Relaxed structures: P-3m1 CaMg2N2(0001) on Pnma GeSe(100)

8 cells of CaMg2N2(0001) on 5 of GeSe(100), with [1-100] along [011]; the film is strained by +3.5% and −2.8% in the plane and +0.0% along its normal. The learned potential PET-MAD placed the film on the substrate, for up to three pairs of terminations. DFT then relaxed up to 6 Å on each side of the interface, with the rest of the substrate held and the rest of the film rigid, and the same atoms of each slab alone.

The interface (24 Ca, 50 Ge, 48 Mg, 48 N and 50 Se atoms), relaxed in r2SCAN+rVV10:
220
Lattice="3.7854 4.5711 0 -11.3563 9.1422 0 0 0 57.6" pbc="T T F"
Ge -0.952 2.819 6.891
Ge -8.523 7.391 6.891
Ge -4.738 7.391 6.891
Ge -0.952 7.391 6.891
Ge -8.523 11.962 6.891
Se -2.842 4.536 7.103
Se 0.943 4.536 7.103
Se -10.413 9.107 7.103
Se -6.628 9.107 7.103
Se -2.842 9.107 7.103
Se -0.948 2.262 9.364
Se -4.734 6.833 9.364
Se -0.948 6.833 9.364
Se -8.519 11.404 9.364
Se -4.734 11.404 9.364
Ge -2.842 5.123 9.58
Ge 0.944 5.123 9.58
Ge -10.412 9.694 9.58
Ge -6.627 9.694 9.58
Ge -2.842 9.694 9.58
Ge -4.732 4.04 12.408
Ge -0.946 4.04 12.408
Ge 2.839 4.04 12.408
Ge -8.517 8.611 12.408
Ge -4.732 8.611 12.408
Se -2.839 2.337 12.675
Se 0.946 2.337 12.675
Se -6.625 6.908 12.675
Se -2.839 6.908 12.675
Se -6.625 11.479 12.675
Se -4.732 4.623 14.904
Se -0.946 4.623 14.904
Se 2.839 4.623 14.904
Se -8.517 9.194 14.904
Se -4.732 9.194 14.904
Ge 0.946 1.754 15.172
Ge -6.625 6.325 15.172
Ge -2.839 6.325 15.172
Ge 0.946 6.325 15.172
Ge -6.625 10.896 15.172
Ge -0.946 2.817 17.86
Ge -8.517 7.388 17.86
Ge -4.732 7.388 17.86
Ge -0.946 7.388 17.86
Ge -8.517 11.959 17.86
Se -2.839 4.519 18.128
Se 0.946 4.519 18.128
Se -10.41 9.091 18.128
Se -6.625 9.091 18.128
Se -2.839 9.091 18.128
Se -0.946 2.234 20.356
Se -4.732 6.805 20.356
Se -0.946 6.805 20.356
Se -8.517 11.376 20.356
Se -4.732 11.376 20.356
Ge -2.839 5.102 20.624
Ge 0.946 5.103 20.624
Ge -10.41 9.674 20.624
Ge -6.625 9.674 20.624
Ge -2.839 9.674 20.624
Ge -4.732 4.04 23.312
Ge -0.946 4.04 23.312
Ge 2.839 4.04 23.312
Ge -8.517 8.611 23.312
Ge -4.732 8.611 23.312
Se -2.839 2.337 23.58
Se 0.946 2.337 23.58
Se -6.625 6.908 23.58
Se -2.839 6.908 23.58
Se -6.625 11.479 23.58
Se -4.732 4.623 25.808
Se -0.946 4.623 25.808
Se 2.839 4.623 25.808
Se -8.517 9.194 25.808
Se -4.732 9.194 25.808
Ge 0.946 1.754 26.076
Ge -6.625 6.325 26.076
Ge -2.839 6.325 26.076
Ge 0.946 6.325 26.076
Ge -6.625 10.896 26.076
Ge -1.072 2.999 28.693
Ge -8.54 7.46 28.788
Ge -8.64 12.043 28.83
Se -2.79 4.707 28.932
Ge -4.609 7.451 28.949
Ge -0.817 7.598 28.907
Se -10.485 9.124 29.024
Se 0.858 4.623 29.094
Se -6.614 9.159 29.066
Se -2.79 9.264 29.078
Se -8.555 6.933 31.301
Se -0.97 2.144 31.398
Se -4.675 6.942 31.431
Se -8.599 11.354 31.362
Ge -6.545 5.286 31.484
Se -0.841 7.182 31.488
Ge -10.458 9.56 31.501
Ge -6.61 9.745 31.49
Ge 0.777 5.281 31.559
Ge -2.609 4.944 32.245
Mg -0.355 4.449 34.112
N -2.692 4.97 34.069
Mg -3.634 7.037 34.119
Mg -0.326 7.832 34.111
Mg -1.053 1.125 34.198
Mg -9.619 7.967 34.18
Mg -6.345 9.089 34.245
Mg -9.103 11.4 34.201
Mg -6.84 5.68 34.284
N 0.199 2.634 34.941
N 0.636 6.093 34.908
N -8.363 9.497 34.901
N -5.069 10.629 34.917
N -7.873 12.946 34.891
N -5.56 7.201 34.962
N -2.234 8.339 34.956
Ca -10.388 9.854 36.414
Ca -7.109 11.017 36.426
Ca -1.826 2.894 36.466
Ca 1.447 4.119 36.454
Ca -4.902 5.34 36.494
Ca -1.409 6.483 36.457
Ca -7.637 7.601 36.453
Ca -4.337 8.72 36.486
N -4.042 3.341 38.041
N -0.739 4.491 38.05
N -1.199 1.079 38.079
N -6.863 5.626 38.088
N -3.566 6.758 38.066
N -9.7 7.926 38.088
N -6.394 9.064 38.096
N -9.231 11.361 38.091
Mg 0.116 2.608 38.634
Mg -2.749 4.886 38.611
Mg 0.567 6.028 38.625
Mg -5.594 7.191 38.648
Mg -2.282 8.312 38.635
Mg -8.413 9.48 38.635
Mg -5.11 10.618 38.638
Mg -7.93 12.902 38.63
Mg -1.209 1.05 40.323
Mg -4.048 3.336 40.323
Mg -0.736 4.479 40.323
Mg -6.887 5.621 40.323
Mg -3.575 6.764 40.323
Mg -9.726 7.907 40.323
Mg -6.414 9.05 40.323
Mg -9.253 11.335 40.323
N 0.085 2.601 40.881
N -2.754 4.886 40.881
N 0.558 6.029 40.881
N -5.593 7.172 40.881
N -2.281 8.315 40.881
N -8.432 9.457 40.881
N -5.12 10.6 40.881
N -7.959 12.886 40.881
Ca -1.984 2.966 42.5
Ca 1.328 4.109 42.5
Ca -4.823 5.252 42.5
Ca -1.511 6.394 42.5
Ca -7.662 7.537 42.5
Ca -4.35 8.68 42.5
Ca -10.501 9.823 42.5
Ca -7.189 10.965 42.5
N -1.216 1.046 44.12
N -4.055 3.332 44.12
N -0.743 4.475 44.12
N -6.894 5.617 44.12
N -3.582 6.76 44.12
N -9.733 7.903 44.12
N -6.421 9.046 44.12
N -9.26 11.331 44.12
Mg 0.079 2.596 44.677
Mg -2.761 4.882 44.677
Mg 0.552 6.025 44.677
Mg -5.6 7.168 44.677
Mg -2.287 8.31 44.677
Mg -8.439 9.453 44.677
Mg -5.126 10.596 44.677
Mg -7.966 12.882 44.677
Mg -1.231 1.031 46.361
Mg -4.07 3.317 46.361
Mg -0.758 4.46 46.361
Mg -6.909 5.602 46.361
Mg -3.597 6.745 46.361
Mg -9.748 7.888 46.361
Mg -6.436 9.031 46.361
Mg -9.275 11.316 46.361
N 0.062 2.581 46.905
N -2.777 4.867 46.905
N 0.535 6.01 46.905
N -5.616 7.152 46.905
N -2.304 8.295 46.905
N -8.455 9.438 46.905
N -5.143 10.581 46.905
N -7.982 12.866 46.905
Ca -2.042 2.922 48.533
Ca 1.27 4.065 48.533
Ca -4.881 5.208 48.533
Ca -1.569 6.351 48.533
Ca -7.72 7.493 48.533
Ca -4.408 8.636 48.533
Ca -10.559 9.779 48.533
Ca -7.247 10.922 48.533
N -0.831 4.415 50.138
N 2.482 5.558 50.138
N -3.67 6.7 50.138
N -0.357 7.843 50.138
N -6.509 8.986 50.138
N -3.196 10.129 50.138
N -9.348 11.271 50.138
N -6.036 12.414 50.138
Mg -0.025 2.527 50.727
Mg -2.864 4.812 50.727
Mg 0.448 5.955 50.727
Mg -5.703 7.098 50.727
Mg -2.391 8.241 50.727
Mg -8.542 9.384 50.727
Mg -5.23 10.526 50.727
Mg -8.069 12.812 50.727

The strained slab of P-3m1 CaMg2N2(0001) alone (24 Ca, 48 Mg and 48 N atoms), relaxed in r2SCAN+rVV10:
120
Lattice="3.7854 4.5711 0 -11.3563 9.1422 0 0 0 30.24" pbc="T T F"
Mg -1.104 1.121 6.89
Mg -3.944 3.407 6.89
Mg -0.632 4.55 6.89
Mg -6.783 5.692 6.89
Mg -3.471 6.835 6.89
Mg -9.622 7.978 6.89
Mg -6.31 9.121 6.89
Mg -9.149 11.406 6.89
N 0.172 2.659 7.49
N -2.667 4.945 7.489
N 0.646 6.088 7.489
N -5.506 7.23 7.489
N -2.194 8.373 7.49
N -8.345 9.516 7.49
N -5.033 10.659 7.49
N -7.872 12.944 7.489
Ca -1.922 3.012 9.08
Ca 1.39 4.156 9.08
Ca -4.761 5.298 9.08
Ca -1.45 6.441 9.08
Ca -7.6 7.583 9.08
Ca -4.288 8.726 9.08
Ca -10.439 9.869 9.08
Ca -7.127 11.011 9.081
N -1.192 1.071 10.698
N -4.031 3.357 10.699
N -0.719 4.499 10.698
N -6.87 5.642 10.698
N -3.558 6.785 10.698
N -9.709 7.928 10.698
N -6.397 9.07 10.698
N -9.236 11.356 10.699
Mg 0.099 2.618 11.255
Mg -2.74 4.904 11.255
Mg 0.572 6.047 11.255
Mg -5.579 7.19 11.255
Mg -2.267 8.332 11.255
Mg -8.418 9.475 11.255
Mg -5.106 10.618 11.255
Mg -7.945 12.903 11.255
Mg -1.208 1.057 12.944
Mg -4.047 3.343 12.944
Mg -0.735 4.486 12.944
Mg -6.886 5.628 12.944
Mg -3.574 6.771 12.944
Mg -9.725 7.914 12.944
Mg -6.413 9.057 12.944
Mg -9.252 11.342 12.944
N 0.086 2.608 13.502
N -2.753 4.894 13.502
N 0.559 6.036 13.502
N -5.592 7.179 13.502
N -2.28 8.322 13.502
N -8.431 9.465 13.502
N -5.119 10.607 13.502
N -7.958 12.893 13.502
Ca -1.983 2.973 15.121
Ca 1.329 4.116 15.121
Ca -4.822 5.259 15.121
Ca -1.51 6.402 15.121
Ca -7.661 7.544 15.121
Ca -4.349 8.687 15.121
Ca -10.5 9.83 15.121
Ca -7.188 10.973 15.121
N -1.215 1.053 16.741
N -4.054 3.339 16.741
N -0.742 4.482 16.741
N -6.893 5.624 16.741
N -3.581 6.767 16.741
N -9.732 7.91 16.741
N -6.42 9.053 16.741
N -9.259 11.338 16.741
Mg 0.08 2.604 17.298
Mg -2.759 4.889 17.298
Mg 0.553 6.032 17.298
Mg -5.598 7.175 17.298
Mg -2.286 8.318 17.298
Mg -8.438 9.46 17.298
Mg -5.125 10.603 17.298
Mg -7.964 12.889 17.298
Mg -1.23 1.038 18.981
Mg -4.069 3.324 18.981
Mg -0.757 4.467 18.981
Mg -6.908 5.61 18.981
Mg -3.596 6.752 18.981
Mg -9.747 7.895 18.981
Mg -6.435 9.038 18.981
Mg -9.274 11.323 18.981
N 0.063 2.588 19.525
N -2.776 4.874 19.525
N 0.537 6.017 19.525
N -5.615 7.159 19.525
N -2.302 8.302 19.525
N -8.454 9.445 19.525
N -5.142 10.588 19.525
N -7.981 12.873 19.525
Ca -2.041 2.929 21.154
Ca 1.271 4.072 21.154
Ca -4.88 5.215 21.154
Ca -1.568 6.358 21.154
Ca -7.719 7.501 21.154
Ca -4.407 8.643 21.154
Ca -10.558 9.786 21.154
Ca -7.246 10.929 21.154
N -0.829 4.422 22.759
N 2.483 5.565 22.759
N -3.668 6.708 22.759
N -0.356 7.85 22.759
N -6.508 8.993 22.759
N -3.195 10.136 22.759
N -9.347 11.279 22.759
N -6.034 12.421 22.759
Mg -0.024 2.534 23.347
Mg -2.863 4.82 23.347
Mg 0.449 5.962 23.347
Mg -5.702 7.105 23.347
Mg -2.39 8.248 23.347
Mg -8.541 9.391 23.347
Mg -5.229 10.534 23.347
Mg -8.068 12.819 23.347
